Relaxed structures: P-6m2 WC(11-20) on Pnma Mg2SiO4(100)

4 cells of WC(11-20) on 2 of Mg2SiO4(100), with [1-101] along [010]; the film is strained by +3.1% and −4.2% in the plane and +0.3% along its normal. The learned potential PET-MAD placed the film on the substrate, for up to three pairs of terminations. DFT then relaxed up to 6 Å on each side of the interface, with the rest of the substrate held and the rest of the film rigid, and the same atoms of each slab alone.

The interface (32 C, 32 Mg, 64 O, 16 Si and 32 W atoms), relaxed in r2SCAN+rVV10:
176
Lattice="0 5.9408 0 -9.4787 0 0 0 0 44.8" pbc="T T F"
Mg -7.301 4.458 6.839
Mg -2.562 4.458 6.839
O -8.155 0.153 7.053
O -3.416 0.153 7.053
O -8.153 2.82 7.055
O -3.414 2.82 7.055
Si -7.503 1.486 7.727
Si -2.764 1.486 7.727
O -5.915 1.486 7.885
O -1.175 1.486 7.885
O -6.012 4.456 8.231
O -1.272 4.456 8.231
Mg -4.775 0.046 8.715
Mg -0.036 0.046 8.715
Mg -4.774 2.926 8.715
Mg -0.035 2.926 8.715
O -8.211 1.485 9.246
O -3.471 1.485 9.246
O -8.364 4.456 9.63
O -3.624 4.456 9.63
Si -6.756 4.456 9.736
Si -2.016 4.456 9.736
O -6.049 3.16 10.42
O -1.31 3.16 10.42
O -6.048 5.751 10.423
O -1.308 5.751 10.423
Mg -7.089 1.485 10.966
Mg -2.35 1.485 10.966
Mg -9.43 4.456 11.535
Mg -4.69 4.456 11.535
O -8.416 0.187 12.142
O -3.677 0.187 12.142
O -8.416 2.784 12.142
O -3.677 2.784 12.142
Si -9.132 1.485 12.845
Si -4.392 1.485 12.845
O -6.008 1.485 12.87
O -1.268 1.485 12.87
O -5.793 4.456 13.247
O -1.053 4.456 13.247
Mg -7.109 0 13.796
Mg -2.37 0 13.796
Mg -7.109 2.97 13.796
Mg -2.37 2.97 13.796
O -8.425 1.485 14.345
O -3.686 1.485 14.345
O -8.21 4.456 14.722
Si -5.087 4.456 14.747
O -3.471 4.456 14.722
Si -0.347 4.456 14.747
O -5.802 3.157 15.45
O -1.063 3.157 15.45
O -5.802 5.754 15.45
O -1.063 5.754 15.45
Mg -4.78 1.485 16.058
Mg -0.041 1.485 16.058
Mg -7.15 4.456 16.592
Mg -2.41 4.456 16.592
O -8.172 0.187 17.2
O -3.432 0.187 17.2
O -8.172 2.784 17.2
O -3.432 2.784 17.2
Si -7.456 1.485 17.902
O -5.841 1.485 17.927
Si -2.717 1.485 17.902
O -1.101 1.485 17.927
O -6.056 4.456 18.305
O -1.316 4.456 18.305
Mg -4.739 0 18.854
Mg 0 0 18.854
Mg -4.739 2.97 18.854
Mg 0 2.97 18.854
O -8.162 1.485 19.403
O -3.423 1.485 19.403
O -8.377 4.456 19.78
Si -6.762 4.456 19.805
O -3.638 4.456 19.78
Si -2.022 4.456 19.805
O -6.046 3.157 20.508
O -1.307 3.157 20.508
O -6.046 5.754 20.508
O -1.307 5.754 20.508
Mg -7.053 1.488 21.103
Mg -2.329 1.485 21.119
Mg -9.445 4.45 21.663
Mg -4.715 4.472 21.683
O -8.419 0.192 22.214
O -8.4 2.791 22.196
O -3.667 0.192 22.261
O -3.689 2.792 22.288
Si -9.114 1.502 22.888
O -5.996 1.507 22.994
Si -4.388 1.48 22.974
O -1.247 1.468 23.011
O -1.091 4.324 23.396
O -5.76 4.607 23.471
Mg -7.125 0.028 23.928
Mg -7.091 3.038 23.938
Mg -2.41 2.962 23.933
Mg -2.398 5.854 23.927
O -8.378 1.523 24.381
O -3.628 1.452 24.46
O -8.24 4.505 24.717
O -3.479 4.396 24.946
Si -0.344 4.438 24.88
Si -5.09 4.473 24.987
O -5.771 3.093 25.47
O -1.107 5.727 25.464
O -0.92 3.128 25.732
Mg -0.137 1.325 25.805
O -5.603 5.848 25.79
Mg -4.53 1.798 26.162
W -0.918 2.979 27.934
W -5.729 5.867 27.922
C -2.901 2.377 27.965
W -3.319 4.413 27.962
C -0.49 0.939 28.082
W -8.034 1.443 28.11
C -5.255 3.858 28.101
C -7.667 5.34 28.085
W -2.136 0.799 29.346
W -4.513 2.253 29.337
C -4.111 0.003 29.355
C -6.436 1.477 29.428
C -8.863 3.019 29.403
W -6.882 3.775 29.386
C -1.74 4.466 29.351
W -9.258 5.241 29.388
C -0.578 0.78 30.84
C -2.941 2.258 30.822
C -5.305 3.742 30.839
W -3.317 4.491 30.832
W -5.681 0.031 30.859
W -8.059 1.519 30.864
W -0.956 3.006 30.855
C -7.673 5.227 30.854
C -4.112 0.029 32.309
W -2.143 0.778 32.294
C -6.483 1.513 32.316
W -4.508 2.262 32.292
C -8.858 2.997 32.314
W -6.878 3.747 32.302
C -1.751 4.486 32.305
W -9.252 5.232 32.305
W -5.695 0.033 33.765
C -0.565 0.766 33.761
W -8.065 1.518 33.765
C -2.935 2.251 33.761
W -0.956 3.003 33.765
C -5.304 3.736 33.761
W -3.326 4.489 33.765
C -7.674 5.221 33.761
C -4.122 0.03 35.212
W -2.133 0.781 35.216
C -6.491 1.515 35.212
W -4.503 2.267 35.216
C -8.861 3 35.212
W -6.872 3.752 35.216
C -1.752 4.486 35.212
W -9.242 5.237 35.216
W -5.689 0.047 36.716
C -0.54 0.761 36.681
W -8.059 1.532 36.716
C -2.91 2.246 36.681
W -0.95 3.017 36.716
C -5.28 3.731 36.681
W -3.319 4.503 36.716
C -7.649 5.217 36.681
C -4.073 0.145 37.996
W -2.153 0.68 38.032
C -6.442 1.63 37.996
W -4.523 2.165 38.032
C -8.812 3.115 37.996
W -6.892 3.65 38.032
C -1.703 4.601 37.996
W -9.262 5.135 38.032

The strained slab of P-6m2 WC(11-20) alone (32 C and 32 W atoms), relaxed in r2SCAN+rVV10:
64
Lattice="0 5.9408 0 -9.4787 0 0 0 0 23.04" pbc="T T F"
W -8.016 1.435 6.507
W -0.907 2.92 6.507
W -3.276 4.405 6.507
W -5.646 5.891 6.507
C -0.48 0.918 6.556
C -2.85 2.403 6.556
C -5.22 3.888 6.556
C -7.589 5.373 6.556
C -4.051 0.048 7.876
W -2.096 0.805 7.868
C -6.42 1.533 7.876
W -4.466 2.29 7.868
C -8.79 3.018 7.876
W -6.836 3.775 7.868
C -1.681 4.504 7.876
W -9.205 5.261 7.868
W -5.64 0.055 9.341
C -0.52 0.795 9.338
W -8.01 1.54 9.342
C -2.89 2.28 9.338
W -0.901 3.026 9.342
C -5.26 3.765 9.338
W -3.271 4.511 9.342
C -7.629 5.251 9.338
C -4.069 0.046 10.802
W -2.094 0.795 10.792
C -6.439 1.531 10.802
W -4.463 2.28 10.792
C -8.809 3.017 10.802
W -6.833 3.766 10.792
C -1.7 4.502 10.802
W -9.203 5.251 10.792
W -5.648 0.053 12.255
C -0.518 0.786 12.251
W -8.018 1.538 12.255
C -2.887 2.271 12.251
W -0.908 3.023 12.255
C -5.257 3.756 12.251
W -3.278 4.509 12.255
C -7.627 5.242 12.251
C -4.074 0.05 13.703
W -2.085 0.801 13.706
C -6.444 1.535 13.703
W -4.455 2.287 13.706
C -8.814 3.02 13.703
W -6.825 3.772 13.706
C -1.704 4.506 13.703
W -9.194 5.257 13.706
W -5.641 0.067 15.206
C -0.493 0.781 15.171
W -8.011 1.552 15.206
C -2.862 2.266 15.171
W -0.902 3.038 15.206
C -5.232 3.752 15.171
W -3.272 4.523 15.206
C -7.602 5.237 15.171
C -4.025 0.165 16.486
W -2.105 0.7 16.522
C -6.395 1.65 16.486
W -4.475 2.185 16.522
C -8.764 3.136 16.486
W -6.845 3.67 16.522
C -1.655 4.621 16.486
W -9.214 5.155 16.522
